Relaxed surfaces of RhVO4 (C2/m)

Miller indices refer to the conventional cell with roughly a = 9.8 Å, b = 8.9 Å, c = 6.9 Å, beta = 107.5°. A slab's termination, or an adsorbate's site, needn't be the most stable one. Unless it was free, the lattice is the bulk crystal's, which may come from another functional.

A (110) slab with OH added as an adsorbate (1 H, 33 O, 8 Rh and 8 V atoms, net moment 1 μB), relaxed in r2SCAN+U with the first 14 atoms held:
50
Lattice="6.6569 0 0 -1.3918 6.7397 0 0 0 26.179" pbc="T T F"
O 5.121 0.243 6.18
O 1.97 4.717 6.341
O 3.887 3.007 6.434
Rh 3.943 5.058 6.537
O 2.225 0.751 6.605
O -0.75 5.255 6.617
Rh 1.924 2.691 6.702
O -0.047 2.455 6.816
V 5.108 1.736 7.013
V 0.739 5.863 7.098
O 4.003 5.207 8.416
O 4.665 1.418 8.595
O 1.835 2.888 8.583
O 1.086 5.782 8.739
V 4.42 5.078 10.037
V 1.397 2.443 10.149
O -0.087 1.741 10.378
Rh 4.605 1.538 10.543
O 4.331 3.465 10.498
O -0.767 5.699 10.508
O 2.612 1.204 10.609
Rh 1.158 5.921 10.688
O 3.194 6.218 10.918
O 1.373 3.95 11.103
O 4.497 1.548 12.579
O 1.288 6.025 12.763
Rh 3.322 6.316 12.987
Rh 1.26 3.966 13.143
O 3.255 4.297 13.065
O 1.543 2.041 13.181
O 5.249 6.534 13.17
O -0.705 3.755 13.31
V 4.466 3.056 13.528
V 1.454 0.426 13.649
O 3.387 6.441 14.928
O 3.998 2.609 15.086
O 1.184 4.091 15.094
O 1.817 0.304 15.268
V 3.701 6.36 16.567
V 0.708 3.758 16.667
O 5.862 3.035 16.836
O 6.579 0.256 17.047
Rh 3.887 2.8 16.962
O 3.622 4.741 17.064
O 1.931 2.51 17.247
Rh 1.863 0.444 17.274
O 3.827 0.77 17.264
O 0.7 5.229 17.538
O 1.759 0.574 19.142
H 0.455 6.399 19.457

A (110) slab with O added as an adsorbate (33 O, 8 Rh and 8 V atoms), relaxed in r2SCAN+U with the first 14 atoms held:
49
Lattice="6.6569 0 0 -1.3918 6.7397 0 0 0 26.179" pbc="T T F"
O 5.121 0.243 6.18
O 1.97 4.717 6.341
O 3.887 3.007 6.434
Rh 3.943 5.058 6.537
O 2.225 0.751 6.605
O -0.75 5.255 6.617
Rh 1.924 2.691 6.702
O -0.047 2.455 6.816
V 5.108 1.736 7.013
V 0.739 5.863 7.098
O 4.003 5.207 8.416
O 4.665 1.418 8.595
O 1.835 2.888 8.583
O 1.086 5.782 8.739
V 4.423 5.077 10.035
V 1.404 2.437 10.151
O -0.084 1.745 10.393
Rh 4.606 1.544 10.544
O 4.323 3.467 10.504
O -0.756 5.673 10.513
O 2.61 1.195 10.614
Rh 1.169 5.904 10.69
O 3.205 6.216 10.91
O 1.385 3.923 11.146
O 4.512 1.574 12.585
O 1.306 6.011 12.742
Rh 3.345 6.331 12.973
O 5.259 6.597 13.042
O 3.302 4.309 13.068
Rh 1.314 3.965 13.187
O 1.633 2.042 13.331
O -0.659 3.761 13.351
V 1.467 0.386 13.62
V 4.502 3.075 13.559
O 3.454 6.453 14.916
O 4.046 2.705 15.141
O 1.287 4.151 15.148
O 1.785 0.022 15.207
V 3.769 6.499 16.565
V 0.729 4.015 16.716
O 5.947 3.199 16.885
O -0.045 0.455 17.022
Rh 4.018 2.953 17.033
Rh 1.924 0.625 17.084
O 3.928 0.904 17.244
O 3.694 4.897 17.198
O 2.033 2.67 17.299
O 0.646 5.469 17.558
O 1.925 2.027 18.564

A (110) slab with O added as an adsorbate (33 O, 8 Rh and 8 V atoms, net moment 2 μB), relaxed in r2SCAN+U with the first 14 atoms held:
49
Lattice="6.6569 0 0 -1.3918 6.7397 0 0 0 26.179" pbc="T T F"
O 5.121 0.243 6.18
O 1.97 4.717 6.341
O 3.887 3.007 6.434
Rh 3.943 5.058 6.537
O 2.225 0.751 6.605
O -0.75 5.255 6.617
Rh 1.924 2.691 6.702
O -0.047 2.455 6.816
V 5.108 1.736 7.013
V 0.739 5.863 7.098
O 4.003 5.207 8.416
O 4.665 1.418 8.595
O 1.835 2.888 8.583
O 1.086 5.782 8.739
V 4.418 5.079 10.038
V 1.396 2.441 10.147
O -0.088 1.741 10.379
Rh 4.604 1.537 10.543
O 4.33 3.465 10.498
O -0.768 5.701 10.51
O 2.611 1.205 10.611
Rh 1.157 5.923 10.688
O 3.193 6.218 10.921
O 1.374 3.951 11.096
O 4.494 1.549 12.579
O 1.283 6.025 12.765
Rh 3.319 6.319 12.995
Rh 1.259 3.965 13.131
O 3.252 4.299 13.066
O 1.547 2.038 13.195
O 5.248 6.538 13.19
O -0.707 3.756 13.296
V 4.465 3.058 13.525
V 1.455 0.425 13.667
O 3.371 6.456 14.939
O 4.006 2.61 15.085
O 1.178 4.092 15.073
O 1.823 0.308 15.289
V 0.711 3.773 16.646
V 3.699 6.374 16.579
O 5.87 3.052 16.831
Rh 3.905 2.81 16.958
O 6.567 0.284 17.064
O 3.631 4.749 17.055
O 1.941 2.519 17.212
Rh 1.862 0.468 17.33
O 3.855 0.782 17.32
O 0.711 5.256 17.48
O 1.757 0.605 19.06

A (110) slab with O2H added as an adsorbate (1 H, 34 O, 8 Rh and 8 V atoms, net moment 1 μB), relaxed in r2SCAN+U with the first 14 atoms held:
51
Lattice="6.6569 0 0 -1.3918 6.7397 0 0 0 26.179" pbc="T T F"
O 5.121 0.243 6.18
O 1.97 4.717 6.341
O 3.887 3.007 6.434
Rh 3.943 5.058 6.537
O 2.225 0.751 6.605
O -0.75 5.255 6.617
Rh 1.924 2.691 6.702
O -0.047 2.455 6.816
V 5.108 1.736 7.013
V 0.739 5.863 7.098
O 4.003 5.207 8.416
O 4.665 1.418 8.595
O 1.835 2.888 8.583
O 1.086 5.782 8.739
V 4.417 5.074 10.038
V 1.398 2.435 10.146
O -0.086 1.736 10.392
Rh 4.604 1.533 10.543
O 4.331 3.462 10.506
O -0.771 5.692 10.521
O 2.611 1.2 10.605
Rh 1.156 5.915 10.691
O 3.197 6.203 10.925
O 1.375 3.937 11.109
O 4.498 1.538 12.573
O 1.279 6.021 12.769
Rh 3.324 6.303 12.999
Rh 1.256 3.952 13.14
O 3.25 4.281 13.089
O 1.55 2.024 13.209
O 5.253 6.53 13.175
O -0.711 3.744 13.273
V 4.466 3.042 13.531
V 1.454 0.411 13.673
O 3.397 6.418 14.946
O 4.038 2.587 15.097
O 1.151 4.096 15.078
O 1.819 0.28 15.301
V 3.709 6.369 16.593
V 0.714 3.768 16.66
O 5.873 3.05 16.892
Rh 3.905 2.814 16.967
O 6.569 0.259 17.121
O 3.629 4.75 17.124
O 1.939 2.512 17.201
Rh 1.88 0.446 17.267
O 3.864 0.772 17.309
O 0.703 5.243 17.517
O 1.772 0.642 19.144
O 1.355 6.644 19.827
H 2.488 0.09 20.742

A (110) slab with O2H added as an adsorbate (1 H, 34 O, 8 Rh and 8 V atoms, net moment 1 μB), relaxed in r2SCAN+U with the first 14 atoms held:
51
Lattice="6.6569 0 0 -1.3918 6.7397 0 0 0 26.179" pbc="T T F"
O 5.121 0.243 6.18
O 1.97 4.717 6.341
O 3.887 3.007 6.434
Rh 3.943 5.058 6.537
O 2.225 0.751 6.605
O -0.75 5.255 6.617
Rh 1.924 2.691 6.702
O -0.047 2.455 6.816
V 5.108 1.736 7.013
V 0.739 5.863 7.098
O 4.003 5.207 8.416
O 4.665 1.418 8.595
O 1.835 2.888 8.583
O 1.086 5.782 8.739
V 4.419 5.079 10.038
V 1.397 2.442 10.149
O -0.087 1.743 10.379
Rh 4.605 1.538 10.543
O 4.329 3.465 10.499
O -0.766 5.698 10.509
O 2.612 1.203 10.609
Rh 1.159 5.921 10.688
O 3.194 6.218 10.918
O 1.377 3.949 11.107
O 4.497 1.549 12.577
O 1.288 6.026 12.76
Rh 3.323 6.318 12.99
Rh 1.261 3.97 13.141
O 3.255 4.298 13.072
O 1.546 2.043 13.19
O 5.25 6.54 13.173
O -0.705 3.759 13.302
V 4.468 3.056 13.526
V 1.457 0.426 13.651
O 3.385 6.44 14.934
O 4.018 2.6 15.085
O 1.173 4.1 15.097
O 1.839 0.293 15.266
V 3.712 6.356 16.575
V 0.731 3.735 16.663
O 5.888 3.025 16.857
Rh 3.915 2.786 16.963
O 6.588 0.23 17.067
O 3.615 4.728 17.066
Rh 1.883 0.438 17.244
O 1.95 2.493 17.221
O 3.878 0.764 17.313
O 0.712 5.213 17.582
H 0.462 5.513 19.115
O 1.792 0.622 19.155
O 0.341 6.205 19.85

A (110) slab with OH added as an adsorbate (1 H, 33 O, 8 Rh and 8 V atoms, net moment 1 μB), relaxed in r2SCAN+U with the first 14 atoms held:
50
Lattice="6.6569 0 0 -1.3918 6.7397 0 0 0 26.179" pbc="T T F"
O 5.121 0.243 6.18
O 1.97 4.717 6.341
O 3.887 3.007 6.434
Rh 3.943 5.058 6.537
O 2.225 0.751 6.605
O -0.75 5.255 6.617
Rh 1.924 2.691 6.702
O -0.047 2.455 6.816
V 5.108 1.736 7.013
V 0.739 5.863 7.098
O 4.003 5.207 8.416
O 4.665 1.418 8.595
O 1.835 2.888 8.583
O 1.086 5.782 8.739
V 4.419 5.078 10.038
V 1.396 2.441 10.147
O -0.089 1.744 10.383
Rh 4.603 1.538 10.546
O 4.326 3.465 10.497
O -0.766 5.697 10.509
O 2.609 1.203 10.613
Rh 1.161 5.92 10.687
O 3.195 6.219 10.92
O 1.381 3.948 11.104
O 4.495 1.545 12.582
O 1.296 6.024 12.757
Rh 3.332 6.321 12.995
Rh 1.273 3.969 13.137
O 3.263 4.302 13.074
O 1.562 2.044 13.21
O 5.259 6.554 13.169
O -0.689 3.758 13.27
V 4.48 3.063 13.531
V 1.468 0.424 13.643
O 3.424 6.46 14.942
O 4.12 2.648 15.099
O 1.191 4.108 15.077
O 1.908 0.267 15.259
V 3.799 6.38 16.579
V 0.807 3.773 16.665
O 5.967 3.033 16.882
O 0.027 0.248 17.044
Rh 1.996 0.439 17.131
O 2.064 2.485 17.143
Rh 4.016 2.81 17.11
O 3.688 4.763 17.094
O 3.963 0.755 17.355
O 0.789 5.256 17.503
O 4.105 2.918 18.983
H 4.074 3.867 19.187

A (110) slab with O added as an adsorbate (33 O, 8 Rh and 8 V atoms), relaxed in r2SCAN+U with the first 14 atoms held:
49
Lattice="6.6569 0 0 -1.3918 6.7397 0 0 0 26.179" pbc="T T F"
O 5.121 0.243 6.18
O 1.97 4.717 6.341
O 3.887 3.007 6.434
Rh 3.943 5.058 6.537
O 2.225 0.751 6.605
O -0.75 5.255 6.617
Rh 1.924 2.691 6.702
O -0.047 2.455 6.816
V 5.108 1.736 7.013
V 0.739 5.863 7.098
O 4.003 5.207 8.416
O 4.665 1.418 8.595
O 1.835 2.888 8.583
O 1.086 5.782 8.739
V 4.418 5.075 10.038
V 1.399 2.438 10.148
O -0.086 1.743 10.396
Rh 4.604 1.537 10.545
O 4.324 3.464 10.507
O -0.768 5.689 10.519
O 2.61 1.2 10.606
Rh 1.16 5.915 10.689
O 3.199 6.205 10.92
O 1.38 3.938 11.12
O 4.499 1.544 12.574
O 1.293 6.025 12.764
Rh 3.34 6.317 12.993
O 3.266 4.299 13.101
O 5.267 6.559 13.134
O 1.574 2.037 13.225
Rh 1.275 3.961 13.15
O -0.684 3.749 13.257
V 4.484 3.055 13.54
V 1.468 0.415 13.65
O 3.456 6.479 14.932
O 4.14 2.644 15.109
O 1.19 4.11 15.084
O 1.869 0.24 15.276
V 3.787 6.339 16.576
V 0.799 3.752 16.669
O 5.979 2.976 16.867
O 3.626 4.703 17.021
O 0.003 0.178 17.11
Rh 1.973 0.397 17.147
O 2.063 2.455 17.134
Rh 3.998 2.78 17.178
O 3.949 0.702 17.34
O 0.751 5.217 17.53
O 4.189 2.844 18.903

A (110) slab with O added as an adsorbate (33 O, 8 Rh and 8 V atoms, net moment 2 μB), relaxed in r2SCAN+U with the first 14 atoms held:
49
Lattice="6.6569 0 0 -1.3918 6.7397 0 0 0 26.179" pbc="T T F"
O 5.121 0.243 6.18
O 1.97 4.717 6.341
O 3.887 3.007 6.434
Rh 3.943 5.058 6.537
O 2.225 0.751 6.605
O -0.75 5.255 6.617
Rh 1.924 2.691 6.702
O -0.047 2.455 6.816
V 5.108 1.736 7.013
V 0.739 5.863 7.098
O 4.003 5.207 8.416
O 4.665 1.418 8.595
O 1.835 2.888 8.583
O 1.086 5.782 8.739
V 4.421 5.077 10.037
V 1.397 2.443 10.148
O -0.088 1.745 10.383
Rh 4.604 1.539 10.544
O 4.327 3.464 10.494
O -0.764 5.696 10.509
O 2.61 1.202 10.612
Rh 1.162 5.919 10.687
O 3.195 6.218 10.916
O 1.383 3.948 11.106
O 4.494 1.55 12.582
O 1.303 6.023 12.761
Rh 3.34 6.324 12.985
Rh 1.279 3.966 13.144
O 3.274 4.304 13.077
O 5.267 6.555 13.149
O 1.569 2.042 13.208
O -0.685 3.748 13.288
V 4.48 3.058 13.544
V 1.472 0.423 13.641
O 3.453 6.503 14.924
O 4.105 2.643 15.112
O 1.214 4.096 15.087
O 1.894 0.265 15.263
V 3.796 6.369 16.559
V 0.813 3.764 16.673
O 5.978 3.009 16.88
O 3.647 4.732 16.99
O 0.02 0.203 17.068
Rh 1.979 0.43 17.135
O 2.038 2.484 17.217
Rh 4.017 2.807 17.168
O 3.956 0.753 17.329
O 0.782 5.251 17.5
O 4.14 2.926 18.897

A (110) slab with O2H added as an adsorbate (1 H, 34 O, 8 Rh and 8 V atoms, net moment 1 μB), relaxed in r2SCAN+U with the first 14 atoms held:
51
Lattice="6.6569 0 0 -1.3918 6.7397 0 0 0 26.179" pbc="T T F"
O 5.121 0.243 6.18
O 1.97 4.717 6.341
O 3.887 3.007 6.434
Rh 3.943 5.058 6.537
O 2.225 0.751 6.605
O -0.75 5.255 6.617
Rh 1.924 2.691 6.702
O -0.047 2.455 6.816
V 5.108 1.736 7.013
V 0.739 5.863 7.098
O 4.003 5.207 8.416
O 4.665 1.418 8.595
O 1.835 2.888 8.583
O 1.086 5.782 8.739
V 4.419 5.075 10.037
V 1.399 2.437 10.148
O -0.085 1.74 10.393
Rh 4.605 1.536 10.543
O 4.329 3.464 10.505
O -0.767 5.691 10.52
O 2.612 1.199 10.605
Rh 1.16 5.914 10.69
O 3.199 6.205 10.918
O 1.376 3.937 11.119
O 4.504 1.546 12.576
O 1.295 6.021 12.764
Rh 3.34 6.313 12.99
O 3.266 4.288 13.088
O 5.269 6.545 13.141
O 1.565 2.028 13.207
Rh 1.274 3.954 13.151
O -0.693 3.745 13.287
V 4.477 3.049 13.547
V 1.469 0.409 13.65
O 3.456 6.481 14.93
O 4.101 2.628 15.118
O 1.191 4.076 15.095
O 1.885 0.247 15.272
V 3.796 6.333 16.57
V 0.815 3.717 16.681
O 5.983 2.957 16.915
O 3.663 4.708 17.026
O 0.016 0.166 17.109
Rh 1.982 0.374 17.148
Rh 4.023 2.754 17.102
O 2.046 2.438 17.193
O 3.96 0.708 17.348
O 0.773 5.188 17.552
O 4.135 3.045 18.969
O 4.902 2.065 19.611
H 5.271 2.59 20.339

A (110) slab with O2H added as an adsorbate (1 H, 34 O, 8 Rh and 8 V atoms, net moment 1 μB), relaxed in r2SCAN+U with the first 14 atoms held:
51
Lattice="6.6569 0 0 -1.3918 6.7397 0 0 0 26.179" pbc="T T F"
O 5.121 0.243 6.18
O 1.97 4.717 6.341
O 3.887 3.007 6.434
Rh 3.943 5.058 6.537
O 2.225 0.751 6.605
O -0.75 5.255 6.617
Rh 1.924 2.691 6.702
O -0.047 2.455 6.816
V 5.108 1.736 7.013
V 0.739 5.863 7.098
O 4.003 5.207 8.416
O 4.665 1.418 8.595
O 1.835 2.888 8.583
O 1.086 5.782 8.739
V 4.42 5.072 10.037
V 1.399 2.435 10.147
O -0.084 1.734 10.392
Rh 4.606 1.534 10.545
O 4.332 3.461 10.502
O -0.767 5.689 10.519
O 2.613 1.199 10.605
Rh 1.16 5.913 10.688
O 3.2 6.205 10.923
O 1.371 3.936 11.113
O 4.502 1.536 12.581
O 1.292 6.017 12.761
Rh 3.335 6.3 12.991
Rh 1.269 3.95 13.145
O 3.263 4.28 13.074
O 1.552 2.024 13.193
O 5.263 6.536 13.154
O -0.697 3.742 13.28
V 4.474 3.045 13.545
V 1.467 0.409 13.643
O 3.439 6.385 14.945
O 4.085 2.633 15.113
O 1.201 4.092 15.089
O 1.892 0.27 15.265
V 3.791 6.382 16.581
V 0.804 3.756 16.679
O 5.972 3.01 16.91
O 0.001 0.261 17.08
Rh 1.97 0.434 17.137
Rh 4.015 2.791 17.099
O 2.025 2.493 17.218
O 3.754 4.773 17.208
O 3.946 0.743 17.326
O 0.771 5.243 17.53
H 4.412 4.637 18.755
O 4.144 2.824 19.009
O 4.555 4.008 19.526

A (110) slab with O2H added as an adsorbate (1 H, 34 O, 8 Rh and 8 V atoms, net moment 1 μB), relaxed in r2SCAN+U with the first 14 atoms held:
51
Lattice="6.6569 0 0 -1.3918 6.7397 0 0 0 26.179" pbc="T T F"
O 5.121 0.243 6.18
O 1.97 4.717 6.341
O 3.887 3.007 6.434
Rh 3.943 5.058 6.537
O 2.225 0.751 6.605
O -0.75 5.255 6.617
Rh 1.924 2.691 6.702
O -0.047 2.455 6.816
V 5.108 1.736 7.013
V 0.739 5.863 7.098
O 4.003 5.207 8.416
O 4.665 1.418 8.595
O 1.835 2.888 8.583
O 1.086 5.782 8.739
V 4.421 5.075 10.037
V 1.396 2.439 10.147
O -0.087 1.738 10.381
Rh 4.605 1.536 10.547
O 4.331 3.462 10.493
O -0.765 5.695 10.509
O 2.612 1.201 10.612
Rh 1.161 5.918 10.687
O 3.195 6.217 10.921
O 1.375 3.946 11.099
O 4.496 1.54 12.588
O 1.297 6.016 12.757
Rh 3.331 6.31 12.99
Rh 1.274 3.959 13.137
O 3.266 4.291 13.056
O 1.552 2.034 13.19
O 5.258 6.539 13.171
O -0.691 3.748 13.292
V 4.476 3.055 13.539
V 1.467 0.419 13.637
O 3.419 6.399 14.944
O 4.078 2.648 15.105
O 1.222 4.095 15.081
O 1.905 0.281 15.255
V 3.79 6.397 16.575
V 0.809 3.772 16.669
O 5.971 3.036 16.88
O 0.008 0.278 17.041
Rh 1.975 0.457 17.128
Rh 4.017 2.807 17.095
O 2.028 2.503 17.221
O 3.736 4.785 17.186
O 3.95 0.765 17.331
O 0.79 5.269 17.493
H 4.287 4.673 18.771
O 4.143 2.843 19.005
O 4.447 4.05 19.542

A (110) slab (32 O, 8 Rh and 8 V atoms), relaxed in r2SCAN+U with the first 14 atoms held:
48
Lattice="6.6569 0 0 -1.3918 6.7397 0 0 0 26.179" pbc="T T F"
O 5.121 0.243 6.18
O 1.97 4.717 6.341
O 3.887 3.007 6.434
Rh 3.943 5.058 6.537
O 2.225 0.751 6.605
O -0.75 5.255 6.617
Rh 1.924 2.691 6.702
O -0.047 2.455 6.816
V 5.108 1.736 7.013
V 0.739 5.863 7.098
O 4.003 5.207 8.416
O 4.665 1.418 8.595
O 1.835 2.888 8.583
O 1.086 5.782 8.739
V 4.419 5.078 10.038
V 1.397 2.442 10.147
O -0.088 1.742 10.38
Rh 4.604 1.538 10.545
O 4.33 3.465 10.496
O -0.767 5.698 10.51
O 2.611 1.204 10.612
Rh 1.159 5.921 10.688
O 3.193 6.218 10.92
O 1.378 3.949 11.1
O 4.497 1.55 12.582
O 1.29 6.021 12.761
Rh 3.324 6.319 12.994
Rh 1.27 3.962 13.137
O 3.263 4.296 13.071
O 1.545 2.035 13.188
O 5.25 6.541 13.17
O -0.695 3.758 13.303
V 4.478 3.058 13.535
V 1.456 0.421 13.644
O 3.397 6.458 14.943
O 4.038 2.612 15.099
O 1.209 4.083 15.086
O 1.87 0.288 15.266
V 3.744 6.378 16.584
V 0.766 3.766 16.669
O 5.92 3.047 16.865
Rh 3.95 2.811 16.98
O -0.032 0.247 17.065
Rh 1.932 0.443 17.144
O 3.65 4.75 17.077
O 1.987 2.494 17.247
O 3.905 0.785 17.341
O 0.754 5.259 17.503
